Relaxed surfaces of CaTa2Sr3O9 (P21/c)

Miller indices refer to the conventional cell with roughly a = 14.3 Å, b = 5.8 Å, c = 10.0 Å, beta = 90.4°. A slab's termination, or an adsorbate's site, needn't be the most stable one. Unless it was free, the lattice is the bulk crystal's, which may come from another functional.

A (10-1) slab (8 Ca, 72 O, 24 Sr and 16 Ta atoms), relaxed in r2SCAN with the first 63 atoms held:
120
Lattice="5.8061 0 0 0 17.346 0 0 0 32.0151" pbc="T T F"
Sr 5.616 8.751 11.894
Sr 2.721 11.513 11.894
O 0.089 11.949 11.904
O 0.134 0.543 11.99
O 3.021 8.262 12.05
O 1.322 4.023 13.476
O 4.058 4.442 13.487
O 1.296 9.943 13.628
O 4.171 10.327 13.626
O 1.099 15.857 13.586
O 4.196 16.342 13.553
Ta 5.776 0.044 13.83
Ta 2.882 2.979 13.857
Ca 0 5.822 13.891
Ta 2.925 8.665 13.924
Ca 2.903 14.495 13.891
Ta 0.03 11.599 13.951
O 1.635 1.316 14.155
O 4.51 1.7 14.153
O 1.61 12.647 14.228
O 4.707 13.132 14.195
O 1.748 7.201 14.294
O 4.484 7.62 14.305
O 2.786 3.381 15.731
O 5.672 11.1 15.791
Sr 3.085 0.131 15.887
Sr 0.19 2.892 15.887
Sr 0.217 14.523 15.916
O 5.718 17.04 15.877
Sr 3.093 5.9 15.982
Sr 0.182 8.661 15.983
O 2.814 9.097 15.993
Sr 3.12 11.615 15.954
O 5.689 5.411 16.138
O 2.769 15.038 16.078
O 1.581 1.172 17.565
O 4.651 1.591 17.575
O 4.514 13.491 17.642
O 1.607 7.092 17.716
O 4.538 7.476 17.715
O 1.804 13.006 17.675
Ta 0.022 0.127 17.946
Ta 2.933 14.539 17.918
Ca 2.903 2.97 17.979
Ta 5.785 5.813 18.012
Ta 2.873 8.747 18.04
Ca 0 11.643 17.979
O 1.268 15.811 18.243
O 4.199 16.194 18.242
O 1.293 9.795 18.316
O 4.002 10.28 18.283
O 1.155 4.349 18.383
O 4.225 4.769 18.393
O 0.117 0.53 19.82
O 3.038 8.248 19.88
Sr 2.713 0.04 19.976
Sr 5.589 8.763 20.042
Sr 2.686 11.672 20.004
O 2.992 14.189 19.965
Sr 5.624 14.625 19.975
Sr 5.616 3.048 20.071
Sr 2.721 5.81 20.071
O 0.089 6.246 20.081
O 5.666 5.332 7.838
O 2.793 3.345 7.859
Sr 0.231 3.049 8.05
Sr 3.18 5.682 7.971
O 1.667 6.941 9.393
O 4.56 7.316 9.441
O 4.531 1.8 9.539
O 4.444 13.081 9.501
O 1.665 1.457 9.565
Ta 2.947 2.859 9.704
Ta 0.062 5.973 9.679
O 1.506 12.931 9.68
Ca 2.881 8.768 9.778
Ca 5.8 17.311 9.777
O 1.316 4.222 10.035
O 4.186 4.529 10.04
Ta 5.746 11.671 10.046
Ta 2.897 14.341 10.027
O 1.182 10.241 10.058
O 4.167 15.774 10.128
O 1.496 15.622 10.234
O 4.324 10.443 10.283
O 0.133 6.261 11.637
Sr 2.726 0.094 11.736
O 2.999 2.55 11.8
Sr 5.642 3.031 11.758
Sr 2.723 5.718 11.751
O 3.088 13.884 11.789
Sr 5.653 14.625 11.839
O 0.092 12.225 20.074
O 3.013 2.544 20.18
O 1.183 10.289 21.701
O 4.284 10.564 21.665
O 1.31 15.61 21.713
O 1.276 4.195 21.812
O 4.155 4.606 21.795
Ta 5.766 11.744 21.826
O 4.044 16.02 21.791
Ca 0.031 0.115 22.062
Ta 2.951 2.931 22.08
Ca 2.867 8.814 22.073
Ta 2.855 14.521 22.14
Ta 0.033 5.927 22.178
O 4.539 13.292 22.34
O 1.83 1.388 22.382
O 4.562 1.923 22.372
O 1.647 6.92 22.38
O 4.582 7.324 22.382
O 1.505 12.962 22.357
Sr 3.229 0.055 23.948
Sr 0.288 2.907 23.947
Sr 3.141 5.67 23.872
Sr 0.116 14.834 23.876
O 2.779 3.339 24.04
O 5.675 5.308 23.982
O 2.744 14.956 23.966
O 5.58 17.107 24.299

A (211) slab (12 Ca, 108 O, 36 Sr and 24 Ta atoms), relaxed in r2SCAN with the first 84 atoms held:
180
Lattice="11.5366 0 0 -5.7324 17.4235 0 0 0 28.0486" pbc="T T F"
Sr 2.763 0.123 11.797
O 2.229 2.895 11.801
Sr 5.722 3.056 11.816
O 8.518 3.371 11.783
Sr 8.648 5.942 11.829
O 5.702 11.116 11.82
O 0.349 11.547 11.816
Sr 2.865 11.682 11.801
Sr 0.035 8.839 11.898
Sr 5.745 14.712 11.883
O -0.106 17.087 11.935
O 0.22 0.025 11.968
O 8.163 8.756 11.984
O 2.757 9.117 12.016
Sr -0.265 2.839 12.123
Sr 2.661 5.726 12.135
Sr -3.095 11.493 12.069
O 2.302 14.658 12.135
O -3.052 15.089 12.132
Sr 2.616 17.366 12.053
O -0.135 5.41 12.168
O 6.154 5.886 12.151
Sr 5.62 8.658 12.155
Sr -0.214 14.523 12.151
O 9.848 1.193 13.559
O 6.696 1.605 13.625
O -1.873 13.091 13.635
O 3.945 1.059 13.749
O 4.528 4.314 13.719
O 4.087 7.118 13.704
O -1.396 9.797 13.685
O -1.771 7.03 13.829
O 1.119 7.491 13.773
O 3.777 12.974 13.801
O 6.908 13.506 13.765
O 4.358 15.795 13.764
Ta 5.578 0.094 14
Ta 11.317 0.064 14.041
Ca 2.73 2.943 14.024
Ca 8.499 2.943 14.024
Ta -0.117 5.791 14.049
Ta 5.681 5.821 14.007
Ta 8.569 8.762 14.043
Ca -0.136 11.654 14.024
Ca 5.633 11.654 14.024
Ta 2.696 14.547 14.005
Ta -3.05 14.568 13.975
Ta 2.779 8.74 14.074
O 7.488 10.334 14.248
O 1.499 16.279 14.22
O 0.933 1.571 14.33
O 1.516 4.826 14.299
O 6.907 7.514 14.285
O 4.357 9.803 14.283
O -1.39 15.817 14.275
O -4.358 16.191 14.345
O -1.235 4.28 14.424
O 1.601 10.217 14.414
O 1.125 13.512 14.363
O 7.149 4.692 14.489
O 10.843 -0.001 15.898
Sr 2.8 0.16 15.913
O 5.596 0.475 15.88
Sr 5.726 3.046 15.926
O 2.78 8.22 15.917
O -2.574 8.651 15.913
Sr -0.057 8.786 15.897
Sr 5.645 14.651 15.894
Sr 8.649 5.943 15.995
Sr 2.823 11.816 15.98
O -3.028 14.191 16.032
O 5.241 5.86 16.081
O -0.165 6.221 16.113
O 3.102 14.552 16.065
Sr -0.261 2.829 16.232
O 3.232 2.99 16.248
Sr 5.52 8.596 16.166
Sr -3.136 11.626 16.248
O -0.62 11.762 16.232
O 5.563 12.193 16.229
Sr -0.306 14.47 16.15
Sr 2.617 17.367 16.219
O 8.48 2.514 16.265
Sr 2.698 5.762 16.252
O 5.155 5.882 7.732
Sr 5.651 3.215 7.843
O 10.989 0.304 8.01
O 5.567 0.666 8.041
O 8.523 2.492 7.982
O 3.195 2.805 7.984
O 2.986 8.307 8.029
Sr 2.971 0.384 8.11
Sr 5.474 8.367 8.1
Sr -0.38 2.75 8.203
Sr 2.921 5.822 8.181
Sr 8.49 0.181 8.261
O 1.263 4.233 9.317
O 7.479 7.469 9.372
O 1.296 12.737 9.444
O 1.214 16.107 9.547
O 9.793 4.398 9.581
O 7.035 10.095 9.579
O 4.198 10.353 9.582
O 1.363 1.425 9.675
O 6.845 3.981 9.745
O -4.579 16.061 9.67
O -1.665 16.374 9.704
Ta 5.659 0.038 9.837
Ta 2.765 8.739 9.824
O 1.197 9.984 9.846
Ta 5.647 17.396 9.848
Ta 2.711 3.026 9.912
Ta 8.49 3.03 9.875
Ca 5.765 5.891 9.873
O -1.662 10.269 9.937
Ca -2.941 14.505 9.912
Ca 2.704 14.465 9.861
Ca -0.138 5.888 9.956
Ta -0.049 11.628 10.027
Ta 8.552 8.81 10.096
Ta 5.67 11.597 10.069
O 10.07 1.642 10.187
O 3.884 4.52 10.231
O 1.692 7.192 10.231
O 4.427 7.727 10.242
O 7.123 12.819 10.209
O 4.128 16.254 10.173
O 7.209 1.324 10.257
O 4.219 1.649 10.26
O 4.409 13.021 10.329
O -1.555 7.594 10.395
O -1.348 12.975 10.366
O 1.076 10.334 17.683
O 6.856 10.288 17.719
O 1.284 15.715 17.653
O 1.576 1.365 17.817
O 1.242 4.236 17.788
O 9.788 4.561 17.792
O 4.143 10.49 17.84
O -4.699 15.581 17.806
O -1.963 16.116 17.817
O 6.927 4.243 17.861
O 7.138 7.055 17.876
Ta -0.223 11.681 18.022
Ta 5.595 11.711 17.979
Ta 2.713 14.498 17.952
Ta 2.75 2.859 18.136
Ca 2.669 8.803 18.137
O 1.391 13.039 18.112
Ca -0.133 17.421 18.093
Ta 8.507 2.855 18.173
Ta -0.198 5.847 18.211
Ta 5.619 5.913 18.2
Ca 8.561 8.844 18.188
O -1.469 13.325 18.203
Ta -3.037 14.57 18.225
Ca 5.5 17.418 18.175
O 10.153 1.904 18.304
O 1.394 6.934 18.344
O 4.098 4.46 18.374
O 4.307 7.247 18.378
O 7.205 1.488 18.467
O -1.486 7.202 18.501
O 7.067 12.955 18.467
O 4.23 13.213 18.47
O -1.567 10.572 18.605
O 4.198 1.652 18.731
O 3.787 15.84 18.677
Sr 5.841 3.135 19.846
Sr 8.507 5.704 19.788
Sr 2.54 0.064 19.867
Sr 2.49 5.501 19.938
Sr 5.791 14.942 19.948
O -0.106 5.219 20.008
O 6.009 5.581 20.039
O -3.257 15.002 20.02
O 2.266 3.08 20.064
O 8.474 3.393 20.067
Sr -0.19 2.67 20.206
O 0.306 0.003 20.317

A (10-1) slab (8 Ca, 72 O, 24 Sr and 16 Ta atoms), relaxed in r2SCAN with the first 55 atoms held:
120
Lattice="5.8061 0 0 0 17.346 0 0 0 30.3272" pbc="T T F"
O 1.804 1.363 11.899
O 1.607 12.795 11.94
O 4.538 13.179 11.938
Ta 2.933 2.896 12.142
Ca 0 0 12.203
Ta 0.022 5.83 12.17
Ca 2.903 8.673 12.203
Ta 5.785 11.516 12.236
Ta 2.873 14.45 12.264
O 1.268 4.167 12.467
O 4.199 4.551 12.465
O 1.293 15.498 12.54
O 4.002 15.983 12.507
O 1.155 10.052 12.607
O 4.225 10.472 12.617
O 0.117 6.233 14.043
O 3.038 13.951 14.104
Sr 2.686 0.029 14.228
O 2.992 2.546 14.189
Sr 5.624 2.982 14.199
Sr 2.713 5.743 14.199
Sr 5.616 8.751 14.294
Sr 2.721 11.513 14.295
O 0.089 11.949 14.305
Sr 5.589 14.466 14.266
O 0.134 0.543 14.39
O 3.021 8.262 14.45
O 1.322 4.023 15.877
O 4.058 4.442 15.887
O 1.296 9.943 16.029
O 4.171 10.327 16.027
O 1.099 15.857 15.987
O 4.196 16.342 15.954
Ta 5.776 0.044 16.23
Ta 2.882 2.979 16.258
Ca 0 5.822 16.291
Ta 2.925 8.665 16.324
Ca 2.903 14.495 16.291
Ta 0.03 11.599 16.352
O 1.635 1.316 16.555
O 4.51 1.7 16.554
O 1.61 12.647 16.628
O 4.707 13.132 16.595
O 1.748 7.201 16.695
O 4.484 7.62 16.705
O 2.786 3.381 18.132
O 5.672 11.1 18.192
Sr 3.085 0.131 18.287
Sr 0.19 2.892 18.288
Sr 0.217 14.523 18.316
O 5.718 17.04 18.277
Sr 3.093 5.9 18.383
Sr 0.182 8.661 18.383
O 2.814 9.097 18.393
Sr 3.12 11.615 18.354
O 1.589 9.798 7.485
O 4.434 4.612 7.678
O 1.44 15.747 7.835
Ca 3 2.872 7.896
Ca 0.109 11.505 7.872
O 4.307 15.922 7.867
O 1.339 4.426 8.091
O 4.283 9.983 8.188
Ta 5.8 5.701 8.3
Ta 2.882 8.729 8.262
Ta 2.971 14.528 8.334
Ta 0.084 17.155 8.302
O 1.48 1.122 8.433
O 4.617 1.264 8.418
O 1.407 7.167 8.412
O 4.329 7.253 8.44
O 1.703 13.081 8.435
O 4.358 13.22 8.403
Sr 0.225 2.788 9.993
Sr 2.952 5.709 9.96
Sr 0.029 8.719 9.97
O 2.553 9.14 10.04
Sr 3.115 11.603 10.037
Sr 3.096 0.172 10.104
O 5.608 5.299 10.138
Sr 0.148 14.179 10.118
O 5.802 16.704 10.07
O 2.849 3.251 10.241
O 2.888 14.878 10.186
O 5.764 11.271 10.319
O 1.614 6.791 11.76
O 4.697 7.321 11.771
O 4.515 1.828 11.873
O 2.765 15.02 18.454
O 5.693 5.441 18.571
O 1.632 1.082 20.075
O 4.743 1.638 20.09
O 1.69 7.044 20.14
O 1.842 12.967 20.136
O 4.548 13.516 20.106
O 4.55 7.546 20.152
Ta 2.932 14.561 20.327
Ta 0.018 0.047 20.357
Ca 5.782 11.613 20.427
Ca 2.859 2.97 20.459
Ta 5.728 5.814 20.495
Ta 2.837 8.744 20.454
O 1.17 15.705 20.544
O 4.129 16.262 20.509
O 1.208 9.726 20.638
O 3.917 10.333 20.71
O 4.123 4.832 20.8
O 1.06 4.301 20.865
Sr 2.746 0.135 22.233
Sr 5.661 14.392 22.231
O 0.105 0.261 22.27
Sr 5.482 2.738 22.302
Sr 2.584 5.916 22.316
O 3.005 8.314 22.335
Sr 5.516 8.769 22.277
Sr 2.619 11.881 22.282
O 3.014 14.421 22.303
O 0.134 6.418 22.372
O 3.162 2.41 22.63
O 0.264 12.076 22.626

A (100) slab (4 Ca, 36 O, 12 Sr and 8 Ta atoms), relaxed in r2SCAN:
60
Lattice="5.8061 0 0 0 9.9691 0 0 0 29.6274" pbc="T T F"
Ca 3.071 4.949 7.895
O 2.542 3.099 8.776
O 5.321 7.881 8.789
O 4.936 5.099 8.906
O 4.301 0.808 9.023
Sr 0.054 2.784 9.104
O 1.795 6.15 9.073
Sr 2.917 8.442 9.181
O 1.478 0.565 9.274
Ta 0.042 6.526 9.902
Ta 2.897 1.585 9.962
O 4.334 2.665 11.022
O 4.212 7.141 11.084
Sr 5.713 9.808 11.089
O 1.267 7.718 11.166
O 1.525 2.475 11.313
Sr 2.916 4.856 11.291
O 0.263 4.955 11.412
O 3.123 9.912 11.373
Ta 5.778 3.206 12.48
Ta 2.907 8.159 12.487
O 5.523 1.414 13.088
O 2.543 6.435 13.209
O 4.275 3.948 13.421
Sr 2.915 1.6 13.469
Sr 0.03 6.435 13.49
O 4.503 8.498 13.462
O 1.846 9.087 13.759
O 1.185 3.713 13.873
Ca 5.769 9.903 14.743
Ca 2.865 4.958 14.885
O 4.088 1.179 15.755
O 4.749 5.774 15.868
Sr 2.933 8.427 16.138
O 1.372 0.945 16.206
Sr 0.012 3.292 16.159
O 1.6 6.363 16.165
O 5.446 8.426 16.418
O 2.62 3.478 16.539
Ta 2.875 1.686 17.147
Ta 0.004 6.702 17.14
O 3.166 9.907 18.216
Sr 0.013 0.037 18.336
O 4.428 2.417 18.314
O 0.22 4.949 18.255
Sr 2.81 5.053 18.538
O 4.17 7.143 18.462
O 1.309 7.721 18.544
O 1.43 2.227 18.605
Ta 5.8 3.307 19.665
Ta 2.945 8.335 19.725
O 4.381 4.327 20.353
Sr 0.014 6.419 20.447
Sr 2.957 2.108 20.523
O 1.398 4.084 20.605
O 4.698 8.711 20.555
O 2.033 9.763 20.721
O 2.418 6.98 20.838
O 5.445 1.793 20.852
Ca 0.168 9.912 21.732

A (010) slab (8 Ca, 72 O, 24 Sr and 16 Ta atoms), relaxed in r2SCAN with the first 48 atoms held:
120
Lattice="9.9691 0 0 -0.0462 14.2274 0 0 0 27.3301" pbc="T T F"
Sr 5.053 3.588 12.032
Sr 8.275 8.375 12.023
Sr 1.599 13.045 11.997
O 9.796 3.224 12.125
O 2.883 8.062 12.096
O 6.422 12.53 12.079
Ca 4.985 0 12.214
Ta 1.706 2.34 12.184
Ta 8.347 4.763 12.235
Ca 4.961 7.114 12.214
Ta 1.576 9.465 12.192
Ta 8.216 11.887 12.243
O 3.501 1.697 12.348
O 7.04 6.165 12.331
O 0.127 11.003 12.302
Sr 8.324 1.182 12.43
Sr 1.648 5.853 12.404
Sr 4.87 10.64 12.395
O 1.029 0.944 13.312
O 0.435 8.476 13.368
O 7.152 3.569 13.482
O 4.272 5.401 13.535
O 7.535 10.344 13.509
O 3.605 12.905 13.506
O 2.167 3.569 13.849
O 9.257 5.401 13.795
O 2.55 10.344 13.821
O 8.589 12.905 13.824
O 6.014 0.944 14.018
O 5.419 8.476 13.962
Sr 3.34 1.182 14.9
Sr 6.632 5.853 14.927
Sr 9.854 10.64 14.935
O 8.486 1.697 14.982
O 2.056 6.165 14.999
O 5.111 11.003 15.028
Ca 0 0 15.117
Ta 6.691 2.34 15.146
Ta 3.362 4.763 15.095
Ca -0.023 7.114 15.117
Ta 6.561 9.465 15.138
Ta 3.232 11.887 15.087
O 4.812 3.224 15.205
O 7.867 8.062 15.234
Sr 0.069 3.588 15.298
Sr 3.291 8.375 15.307
O 1.437 12.53 15.251
Sr 6.583 13.045 15.333
O 4.417 5.425 7.768
O 3.698 13.051 7.834
Sr 6.047 12.722 7.895
O 5.489 8.388 8.225
O 7.473 10.825 8.183
O 2.345 3.306 8.34
O 5.979 0.89 8.368
Sr 3.518 1.286 8.918
O 8.544 1.864 9.018
Ta 3.336 4.772 9.064
O 1.924 6.097 9.07
Sr 6.313 6.096 9.096
O 1.322 12.439 9.124
O 4.842 10.977 9.248
Ca 9.909 0.077 9.331
O 7.974 8.157 9.335
Ta 6.544 9.501 9.258
O 5.034 3.271 9.427
Ca 0.001 7.132 9.368
Sr 9.618 10.74 9.444
Ta 3.224 12.098 9.366
Ta 6.697 2.217 9.484
Sr 0.251 3.591 9.611
Sr 3.463 8.197 9.583
O 1.276 1.32 10.547
O 7.48 3.948 10.507
O 4.363 5.836 10.457
O 0.741 8.817 10.523
O 3.613 13.464 10.524
O 7.763 10.494 10.847
O 5.636 8.803 10.879
O 2.65 10.738 10.918
O 2.354 3.878 11.042
O 9.501 5.784 11.019
O 9.025 13.196 11.022
O 6.377 1.417 11.096
O 1.393 1.417 16.234
O 7.338 3.878 16.288
O 4.516 5.784 16.311
O 4.04 13.196 16.308
O 7.635 10.738 16.412
O 0.652 8.803 16.451
O 2.778 10.494 16.483
O 6.26 1.32 16.783
O 2.495 3.948 16.823
O 5.726 8.817 16.807
O 8.598 13.464 16.806
O 9.347 5.836 16.873
Sr 5.236 3.591 17.719
Sr 8.448 8.197 17.747
Ta 1.712 2.217 17.846
O 0.049 3.271 17.903
Sr 4.634 10.74 17.886
Ca 4.925 0.077 17.999
Ca 4.986 7.132 17.962
O 2.99 8.157 17.995
Ta 8.209 12.098 17.964
Ta 1.559 9.501 18.072
O 9.827 10.977 18.082
Sr 1.328 6.096 18.234
O 6.306 12.439 18.206
O 3.56 1.864 18.312
Ta 8.321 4.772 18.267
O 6.908 6.097 18.26
Sr 8.502 1.286 18.412
O 0.995 0.89 18.963
O 7.329 3.306 18.99
O 0.505 8.388 19.105
O 2.488 10.825 19.147
Sr 1.062 12.722 19.435
O 8.682 13.051 19.496
O 9.402 5.425 19.562
